Relaxed structures from a DFT study of a proton bound to O at the 180° domain wall on (010) in polar orthorhombic (Pca21) Hf0.5Zr0.5O2

They can include metastable forms and reference structures, such as a clean host or a free molecule. Learned potentials proposed many of the starting structures, and made any amorphous part.

The defect with the wall at one place (HHf28O112Zr28, charge +1), relaxed in r2SCAN+rVV10:
169
Lattice="5.0629 5.2509 0 -5.0629 5.2509 0 0.001 0.0001 35.2089" pbc="T T T"
O -1.22 1.371 0.219
O -3.768 6.503 0.222
O 1.295 6.503 0.222
O -1.22 6.622 0.219
Hf 0.073 2.803 1.14
Zr -2.459 5.072 1.145
Zr 2.604 5.072 1.145
Hf 0.074 8.054 1.14
O -3.111 3.269 2.097
O 1.951 3.269 2.097
O -0.57 4.556 2.126
O -0.571 9.806 2.125
O -0.552 1.933 2.873
O -3.096 5.894 2.898
O 1.967 5.894 2.899
O -0.552 7.184 2.873
Hf 0.1 0.171 3.833
Hf 0.1 5.422 3.834
Zr -2.431 7.702 3.825
Zr 2.631 7.702 3.827
O -1.164 3.859 4.806
O -3.711 4.01 4.804
O 1.352 4.009 4.805
O -1.164 9.111 4.805
O -1.154 1.23 5.219
O -1.155 6.48 5.218
O -3.701 6.64 5.218
O 1.362 6.641 5.221
Hf 0.097 2.791 6.153
Zr -2.438 5.084 6.159
Zr 2.63 5.081 6.162
Hf 0.094 8.044 6.155
O 1.931 3.293 7.15
O -3.133 3.295 7.153
O -0.593 4.527 7.177
O -0.583 9.785 7.176
O -0.568 1.913 7.88
O -3.109 5.909 7.902
O 1.952 5.911 7.901
O -0.57 7.166 7.875
Hf 0.108 5.415 8.841
Zr -2.42 7.709 8.842
Zr 2.657 7.712 8.831
Hf 0.117 0.167 8.854
O 1.355 4.024 9.84
O -1.153 9.11 9.844
O -1.149 3.844 9.85
O -3.695 4.027 9.862
O -1.124 6.473 10.241
O -3.679 6.66 10.233
O 1.39 6.659 10.226
O -1.13 1.213 10.261
Hf 0.132 8.038 11.143
Hf 0.102 2.784 11.181
Zr -2.404 5.095 11.216
Zr 2.611 5.1 11.183
O -3.175 3.328 12.249
O 1.889 3.315 12.186
O -0.592 4.498 12.261
O -0.695 9.688 12.273
O -0.538 1.888 12.93
O -3.092 5.925 12.898
O 1.968 5.944 12.921
O -0.509 7.126 12.868
Zr -2.213 7.821 13.759
Zr -2.381 2.469 13.906
Hf -4.931 5.314 13.86
Hf 0.147 5.406 13.928
H 0.584 2.174 14.222
O 1.207 1.761 14.907
O 1.46 4.189 14.933
O -1.047 9.066 14.928
O -1.061 3.781 14.955
O -3.614 4.17 14.981
O -1.105 1.148 15.279
O -1.211 6.451 15.258
O 1.373 6.76 15.266
Zr 2.674 5.139 16.305
Hf 0.138 8.053 16.334
Hf 0.132 2.815 16.412
Zr -2.308 5.048 16.358
O -3.122 3.303 17.307
O 1.935 3.302 17.259
O -0.58 4.511 17.344
O -0.616 9.751 17.333
O -3.261 6.003 17.85
O -0.643 7.107 17.95
O -0.668 1.879 17.979
O 1.875 5.946 17.994
Hf 0.082 0.158 19.006
Zr -2.426 7.723 18.991
Zr 2.613 7.702 19.032
Hf 0.112 5.429 19.056
O -3.693 4.037 19.945
O -1.145 3.843 19.957
O 1.377 4.023 19.951
O -1.148 9.089 19.96
O -3.702 6.642 20.312
O -1.164 1.22 20.364
O -1.17 6.484 20.353
O 1.345 6.637 20.377
Hf 0.109 2.787 21.343
Zr -2.426 5.077 21.356
Zr 2.639 5.07 21.367
Hf 0.097 8.053 21.359
O -3.099 3.27 22.27
O 1.967 3.26 22.271
O -0.549 4.555 22.293
O -0.556 9.807 22.305
O -0.582 1.925 23.037
O -0.584 7.171 23.039
O -3.13 5.901 23.06
O 1.943 5.895 23.073
Hf 0.065 0.178 24.048
Hf 0.067 5.423 24.043
Zr -2.468 7.696 24.042
Zr 2.596 7.698 24.038
O 1.285 3.873 24.947
O -1.231 3.997 24.949
O 1.285 9.126 24.946
O 3.832 3.998 24.951
O -1.203 1.256 25.401
O 1.314 1.366 25.398
O -1.203 6.504 25.399
O 1.312 6.618 25.398
Hf 0.023 2.802 26.346
Hf 0.023 8.053 26.344
Zr -2.506 5.068 26.352
Zr 2.555 5.07 26.352
O -1.859 3.263 27.274
O 0.663 4.56 27.302
O -1.86 8.513 27.273
O 0.664 9.811 27.301
O 0.661 1.928 28.054
O -1.858 5.896 28.079
O 3.205 5.896 28.079
O 0.66 7.18 28.054
Hf 0.012 0.17 29.039
Hf 0.012 5.421 29.04
Zr -2.519 7.701 29.034
Zr 2.544 7.7 29.034
O 1.269 3.862 29.977
O -1.247 4.004 29.974
O 3.816 4.004 29.974
O 1.269 9.113 29.977
O -1.242 1.377 30.403
O -3.789 6.489 30.4
O 1.274 6.489 30.401
O -1.242 6.628 30.403
Hf 0.012 2.797 31.355
Zr -2.519 5.074 31.362
Zr 2.544 5.074 31.363
Hf 0.012 8.048 31.355
O -1.858 3.268 32.298
O 0.66 4.558 32.323
O -1.858 8.519 32.299
O 0.66 9.809 32.323
O 0.672 1.933 33.075
O -1.85 5.891 33.104
O 3.213 5.891 33.104
O 0.672 7.184 33.076
Hf 0.031 0.177 34.049
Hf 0.031 5.428 34.049
Zr -2.499 7.696 34.044
Zr 2.564 7.696 34.044
O -1.192 3.878 34.977
O -3.739 3.996 34.979
O 1.324 3.996 34.979
O -1.192 9.129 34.977
